Relaxed structures from a DFT study of the step N-H* + SiMe3Cl → N-SiMe3* + HCl on β-Si3N4(0001) with 6.0 NH2 and 6.0 NH per nm²

They can include metastable forms, forms that only their symmetry keeps from distorting, and reference structures, such as a clean host or a free molecule. Many lattices were held, and may come from another functional. Learned potentials proposed many of the starting structures, and made any amorphous part.

A slab (3 C, 53 H, 69 N and 46 Si atoms), relaxed in r2SCAN+rVV10 with the first 60 atoms held:
171
Lattice="13.1581 0 0 -6.5791 11.3953 0 0 0 22" pbc="T T F"
H 10.907 0.976 4.75
H 6.859 1.361 4.75
H 1.971 1.461 4.75
H 4.328 4.775 4.75
H 0.28 5.159 4.75
H 8.55 5.26 4.75
H -2.251 8.573 4.75
H 6.859 8.958 4.75
H 1.971 9.058 4.75
H 4.546 1.866 5.11
H -0.657 2.727 5.11
H 9.269 3.005 5.109
H -2.033 5.664 5.11
H 5.922 6.525 5.11
H 2.689 6.803 5.109
H 4.546 9.463 5.11
H -0.657 10.323 5.11
H -3.89 10.602 5.109
N 8.772 0 5.947
Si 10.487 0.212 5.947
Si 7.731 1.379 5.947
Si 1.52 2.207 5.947
N -0.203 2.392 5.947
N 4.609 2.426 5.947
N 8.752 2.779 5.947
N 2.193 3.798 5.947
Si 3.908 4.011 5.947
Si 1.152 5.177 5.947
Si 8.099 6.006 5.947
N -1.97 6.225 5.947
N 6.376 6.191 5.947
N 2.173 6.577 5.947
N -4.386 7.597 5.947
Si -2.672 7.809 5.947
Si 7.731 8.975 5.947
Si 1.52 9.804 5.947
N -0.203 9.989 5.947
N 4.609 10.023 5.947
N -4.406 10.375 5.947
N 4.386 0 7.399
N 10.985 1.02 7.399
N 1.97 1.372 7.399
N 6.783 1.406 7.399
Si 5.059 1.591 7.399
Si -1.152 2.42 7.399
Si 9.251 3.586 7.399
N -2.193 3.799 7.399
N 4.406 4.818 7.399
N 0.203 5.205 7.399
N 8.549 5.171 7.399
Si -1.52 5.389 7.399
Si 5.427 6.218 7.399
Si 2.672 7.384 7.399
N 4.386 7.597 7.399
N -2.173 8.617 7.399
N 1.97 8.969 7.399
N 6.782 9.003 7.399
Si 5.059 9.188 7.399
Si -1.152 10.017 7.399
Si -3.908 11.183 7.399
N -0.22 2.389 8.845
N 4.618 2.414 8.842
N 8.761 2.791 8.842
N -1.962 6.211 8.844
N 6.36 6.19 8.844
N 2.181 6.592 8.844
N -0.219 9.988 8.843
N 4.617 10.009 8.846
N -4.399 10.389 8.843
Si 10.492 0.2 8.852
Si 7.739 1.389 8.851
Si 1.505 2.207 8.851
N 2.193 3.798 8.881
Si 3.914 3.998 8.85
Si 1.16 5.189 8.85
Si 8.086 6.007 8.851
N -4.386 7.597 8.881
Si -2.664 7.797 8.852
Si 7.738 8.987 8.851
Si 1.505 9.801 8.858
N 2.193 11.393 8.885
N 10.987 0.999 10.309
N 1.95 1.374 10.304
N 6.795 1.423 10.303
Si 5.076 1.586 10.302
Si -1.165 2.405 10.307
Si 9.246 3.6 10.304
N 4.411 4.801 10.304
N 0.215 5.219 10.303
N 8.532 5.174 10.304
Si -1.505 5.383 10.303
Si 5.418 6.206 10.305
Si 2.669 7.402 10.303
N -2.164 8.599 10.305
N 1.942 8.97 10.32
N 6.796 9.017 10.306
Si 5.077 9.186 10.307
Si -1.163 10.008 10.304
Si -3.911 11.199 10.303
N 4.384 0.002 10.389
N -2.193 3.796 10.395
N 4.387 7.598 10.4
N -0.158 2.418 11.687
N 4.555 2.449 11.68
N 8.754 2.724 11.683
N -2.016 6.247 11.684
N 6.425 6.219 11.686
N 2.198 6.496 11.681
N -0.163 10.039 11.684
N 4.557 10.051 11.69
N -4.398 10.32 11.684
Si 10.47 0.23 11.775
Si 7.718 1.367 11.771
Si 1.535 2.202 11.769
Si 3.895 4.019 11.762
Si 1.141 5.148 11.763
Si 8.12 6.006 11.767
Si -2.675 7.822 11.768
Si 7.732 8.958 11.765
Si 1.527 9.812 11.793
N 2.192 3.791 11.931
N -4.38 7.595 11.93
N 8.767 0.003 11.953
H 2.987 6.389 12.323
H 4.141 1.814 12.363
H 9.511 2.683 12.367
H -0.499 3.093 12.372
H -2.433 5.614 12.368
H 6.09 6.904 12.365
H 4.166 9.41 12.379
H -3.641 10.278 12.367
H -0.513 10.715 12.364
H 1.84 7.899 12.92
N 10.913 1.138 13.174
N 6.698 1.324 13.159
N 2.096 1.371 13.175
N 4.335 4.929 13.168
N 0.138 5.092 13.167
N 8.679 5.174 13.173
N -2.225 8.721 13.174
N 1.979 8.886 13.165
N 6.73 8.889 13.168
H 1.786 0.419 13.311
H 11.889 1.349 13.326
H 6.032 2.074 13.273
H 8.368 4.221 13.309
H 5.316 5.142 13.289
H -0.526 5.845 13.286
H -1.241 8.92 13.297
H 6.069 9.641 13.306
H 10.445 0.871 14.029
H 7.146 1.077 14.029
H 2.03 1.907 14.031
H 3.923 4.586 14.027
H 0.642 4.915 14.027
H 8.62 5.709 14.03
H -2.646 8.393 14.033
H 7.219 8.674 14.027
H 4.615 8.413 14.941
Si 2.223 9.074 14.858
H 4.466 10.17 14.88
H 2.131 6.636 15.243
H 8.384 0.091 15.278
C 4.031 9.262 15.31
H 0.274 10.59 15.258
H 0.533 7.352 15.477
C 1.32 10.55 15.573
C 1.601 7.5 15.659
H 4.16 9.318 16.397
H 1.765 7.501 16.74
H 1.344 10.51 16.666

A slab (3 C, 53 H, 69 N and 46 Si atoms), relaxed in rev-vdW-DF2 with the first 60 atoms held:
171
Lattice="13.1581 0 0 -6.5791 11.3953 0 0 0 22" pbc="T T F"
H 10.907 0.976 4.75
H 6.859 1.361 4.75
H 1.971 1.461 4.75
H 4.328 4.775 4.75
H 0.28 5.159 4.75
H 8.55 5.26 4.75
H -2.251 8.573 4.75
H 6.859 8.958 4.75
H 1.971 9.058 4.75
H 4.546 1.866 5.11
H -0.657 2.727 5.11
H 9.269 3.005 5.109
H -2.033 5.664 5.11
H 5.922 6.525 5.11
H 2.689 6.803 5.109
H 4.546 9.463 5.11
H -0.657 10.323 5.11
H -3.89 10.602 5.109
N 8.772 0 5.947
Si 10.487 0.212 5.947
Si 7.731 1.379 5.947
Si 1.52 2.207 5.947
N -0.203 2.392 5.947
N 4.609 2.426 5.947
N 8.752 2.779 5.947
N 2.193 3.798 5.947
Si 3.908 4.011 5.947
Si 1.152 5.177 5.947
Si 8.099 6.006 5.947
N -1.97 6.225 5.947
N 6.376 6.191 5.947
N 2.173 6.577 5.947
N -4.386 7.597 5.947
Si -2.672 7.809 5.947
Si 7.731 8.975 5.947
Si 1.52 9.804 5.947
N -0.203 9.989 5.947
N 4.609 10.023 5.947
N -4.406 10.375 5.947
N 4.386 0 7.399
N 10.985 1.02 7.399
N 1.97 1.372 7.399
N 6.783 1.406 7.399
Si 5.059 1.591 7.399
Si -1.152 2.42 7.399
Si 9.251 3.586 7.399
N -2.193 3.799 7.399
N 4.406 4.818 7.399
N 0.203 5.205 7.399
N 8.549 5.171 7.399
Si -1.52 5.389 7.399
Si 5.427 6.218 7.399
Si 2.672 7.384 7.399
N 4.386 7.597 7.399
N -2.173 8.617 7.399
N 1.97 8.969 7.399
N 6.782 9.003 7.399
Si 5.059 9.188 7.399
Si -1.152 10.017 7.399
Si -3.908 11.183 7.399
Si 10.494 0.206 8.868
Si 7.732 1.388 8.867
Si 1.509 2.202 8.867
N -0.219 2.391 8.857
N 4.616 2.414 8.854
N 8.762 2.789 8.855
N 2.193 3.798 8.9
Si 3.917 4.005 8.866
Si 1.153 5.188 8.866
Si 8.09 6.001 8.867
N -1.964 6.211 8.856
N 6.361 6.193 8.856
N 2.182 6.591 8.856
N -4.385 7.597 8.9
Si -2.661 7.804 8.868
Si 7.731 8.986 8.866
Si 1.509 9.795 8.875
N -0.218 9.99 8.856
N 4.615 10.009 8.857
N -4.397 10.387 8.855
N 2.193 11.392 8.905
N 10.995 0.997 10.338
N 1.945 1.369 10.333
N 6.795 1.43 10.332
Si 5.07 1.592 10.327
Si -1.155 2.408 10.332
Si 9.245 3.591 10.329
N 4.418 4.8 10.333
N 0.213 5.224 10.332
N 8.528 5.169 10.332
Si -1.513 5.39 10.329
Si 5.427 6.21 10.331
Si 2.666 7.393 10.33
N -2.157 8.597 10.335
N 6.794 9.024 10.334
Si 5.069 9.192 10.332
Si -1.153 10.011 10.33
Si -3.913 11.189 10.328
N 4.385 0.001 10.412
N -2.193 3.796 10.418
N 4.387 7.598 10.424
N 1.936 8.966 10.351
N -0.163 2.421 11.734
N 4.553 2.442 11.727
N 8.762 2.726 11.731
N -2.018 6.241 11.732
N 6.42 6.224 11.734
N 2.204 6.496 11.729
N -0.168 10.044 11.734
N 4.554 10.044 11.737
N -4.392 10.322 11.732
Si 10.475 0.237 11.819
Si 7.71 1.37 11.815
Si 1.538 2.193 11.813
Si 3.901 4.024 11.805
Si 1.133 5.148 11.807
Si 8.123 5.998 11.811
Si -2.67 7.828 11.812
Si 7.724 8.96 11.807
Si 1.53 9.806 11.84
N 8.767 0.005 12.002
N 2.192 3.79 11.979
N -4.38 7.595 11.977
H 4.108 1.799 12.4
H 9.541 2.662 12.404
H -0.494 3.128 12.41
H -2.468 5.599 12.404
H 3.012 6.369 12.362
H 6.094 6.94 12.402
H 4.124 9.393 12.408
H -3.612 10.257 12.405
H -0.51 10.754 12.401
H 1.878 7.878 12.962
N 10.914 1.161 13.225
N 6.679 1.316 13.208
N 2.117 1.36 13.227
N 4.336 4.951 13.218
N 0.117 5.075 13.217
N 8.699 5.163 13.225
N -2.227 8.743 13.226
N 1.997 8.876 13.219
N 6.711 8.877 13.218
H 5.995 2.065 13.311
H 5.325 5.175 13.333
H -0.566 5.825 13.328
H -1.236 8.96 13.343
H 6.032 9.627 13.345
H 1.817 0.394 13.358
H 11.899 1.385 13.367
H 8.397 4.197 13.355
H 10.457 0.871 14.09
H 7.139 1.09 14.089
H 2.04 1.9 14.09
H 3.925 4.6 14.085
H 0.629 4.908 14.085
H 8.626 5.703 14.089
H -2.645 8.401 14.093
H 7.214 8.68 14.085
Si 2.222 9.064 14.928
H 4.627 8.392 15.032
H 4.481 10.166 14.987
H 8.375 0.098 15.342
H 2.122 6.609 15.329
H 0.254 10.584 15.33
C 4.036 9.246 15.404
H 0.508 7.338 15.54
C 1.311 10.549 15.643
C 1.584 7.485 15.733
H 4.149 9.29 16.501
H 1.339 10.51 16.746
H 1.739 7.498 16.825

A slab (3 C, 53 H, 69 N and 46 Si atoms), relaxed in PBEsol with the first 60 atoms held:
171
Lattice="13.1581 0 0 -6.5791 11.3953 0 0 0 22" pbc="T T F"
H 10.907 0.976 4.75
H 6.859 1.361 4.75
H 1.971 1.461 4.75
H 4.328 4.775 4.75
H 0.28 5.159 4.75
H 8.55 5.26 4.75
H -2.251 8.573 4.75
H 6.859 8.958 4.75
H 1.971 9.058 4.75
H 4.546 1.866 5.11
H -0.657 2.727 5.11
H 9.269 3.005 5.109
H -2.033 5.664 5.11
H 5.922 6.525 5.11
H 2.689 6.803 5.109
H 4.546 9.463 5.11
H -0.657 10.323 5.11
H -3.89 10.602 5.109
N 8.772 0 5.947
Si 10.487 0.212 5.947
Si 7.731 1.379 5.947
Si 1.52 2.207 5.947
N -0.203 2.392 5.947
N 4.609 2.426 5.947
N 8.752 2.779 5.947
N 2.193 3.798 5.947
Si 3.908 4.011 5.947
Si 1.152 5.177 5.947
Si 8.099 6.006 5.947
N -1.97 6.225 5.947
N 6.376 6.191 5.947
N 2.173 6.577 5.947
N -4.386 7.597 5.947
Si -2.672 7.809 5.947
Si 7.731 8.975 5.947
Si 1.52 9.804 5.947
N -0.203 9.989 5.947
N 4.609 10.023 5.947
N -4.406 10.375 5.947
N 4.386 0 7.399
N 10.985 1.02 7.399
N 1.97 1.372 7.399
N 6.783 1.406 7.399
Si 5.059 1.591 7.399
Si -1.152 2.42 7.399
Si 9.251 3.586 7.399
N -2.193 3.799 7.399
N 4.406 4.818 7.399
N 0.203 5.205 7.399
N 8.549 5.171 7.399
Si -1.52 5.389 7.399
Si 5.427 6.218 7.399
Si 2.672 7.384 7.399
N 4.386 7.597 7.399
N -2.173 8.617 7.399
N 1.97 8.969 7.399
N 6.782 9.003 7.399
Si 5.059 9.188 7.399
Si -1.152 10.017 7.399
Si -3.908 11.183 7.399
N 4.611 2.414 8.849
N 8.764 2.785 8.849
N -1.968 6.212 8.85
N -4.396 10.383 8.85
Si 10.493 0.207 8.861
Si 7.732 1.386 8.861
Si 1.51 2.202 8.861
N -0.217 2.395 8.851
N 2.192 3.799 8.899
Si 3.915 4.005 8.86
Si 1.152 5.187 8.861
Si 8.091 6.002 8.861
N 6.364 6.196 8.85
N 2.183 6.586 8.851
N -4.386 7.597 8.899
Si -2.663 7.804 8.861
Si 7.732 8.985 8.86
Si 1.511 9.796 8.869
N -0.215 9.992 8.85
N 4.611 10.01 8.85
N 2.193 11.393 8.903
N 11.004 1 10.323
N 1.943 1.362 10.32
N 6.788 1.434 10.318
Si 5.062 1.593 10.32
Si -1.151 2.414 10.324
Si 9.247 3.584 10.321
N 4.425 4.803 10.319
N 0.207 5.232 10.32
N 8.524 5.16 10.319
Si -1.52 5.391 10.321
Si 5.43 6.215 10.322
Si 2.669 7.387 10.321
N -2.151 8.599 10.321
N 1.937 8.959 10.338
N 6.788 9.03 10.32
Si 5.063 9.192 10.321
Si -1.15 10.015 10.323
Si -3.911 11.183 10.321
N 4.385 0 10.406
N 10.965 3.796 10.41
N 4.387 7.598 10.413
N -0.158 2.443 11.726
N 4.535 2.438 11.719
N 8.774 2.711 11.722
N -2.04 6.235 11.724
N 6.423 6.243 11.725
N 2.211 6.497 11.725
N 4.536 10.038 11.724
N -0.163 10.055 11.726
N -4.38 10.309 11.724
Si 10.471 0.237 11.792
Si 7.712 1.361 11.791
Si 1.541 2.202 11.788
Si 3.896 4.028 11.782
Si 1.134 5.151 11.787
Si 8.124 6.001 11.787
Si -2.678 7.829 11.788
Si 7.722 8.955 11.784
Si 1.535 9.803 11.819
N 8.768 0.001 11.982
N 2.192 3.796 11.963
N -4.384 7.595 11.962
H 3.039 6.312 12.33
H -0.453 10.836 12.349
H 4.006 1.804 12.351
H 9.588 2.57 12.354
H -0.441 3.218 12.359
H -2.576 5.603 12.353
H 6.145 7.024 12.353
H 4.027 9.393 12.354
H -3.566 10.165 12.354
H 1.947 7.867 12.903
N 6.649 1.284 13.149
H 1.917 0.345 13.196
N 10.919 1.193 13.163
N 2.149 1.343 13.163
H 11.899 1.488 13.209
H 5.906 1.988 13.179
H 8.49 4.143 13.195
N 4.341 4.988 13.156
N 0.084 5.067 13.159
N 8.728 5.139 13.161
H 5.323 5.282 13.176
H -0.666 5.767 13.166
N -2.232 8.782 13.163
N 2.037 8.871 13.179
N 6.674 8.862 13.16
H -1.25 9.079 13.186
H 5.939 9.575 13.2
H 10.547 0.887 14.063
H 7.072 1.096 14.057
H 2.017 1.808 14.062
H 4.019 4.629 14.056
H 0.555 4.995 14.062
H 8.603 5.606 14.06
H -2.561 8.431 14.063
H 7.145 8.743 14.057
Si 2.23 9.076 14.888
H 4.47 10.203 14.942
H 4.637 8.433 15.027
H 8.361 0.105 15.235
H 0.246 10.578 15.241
H 2.149 6.632 15.319
C 4.032 9.287 15.378
H 0.525 7.352 15.499
C 1.301 10.561 15.562
C 1.598 7.508 15.706
H 4.135 9.356 16.476
H 1.325 10.55 16.666
H 1.739 7.539 16.8
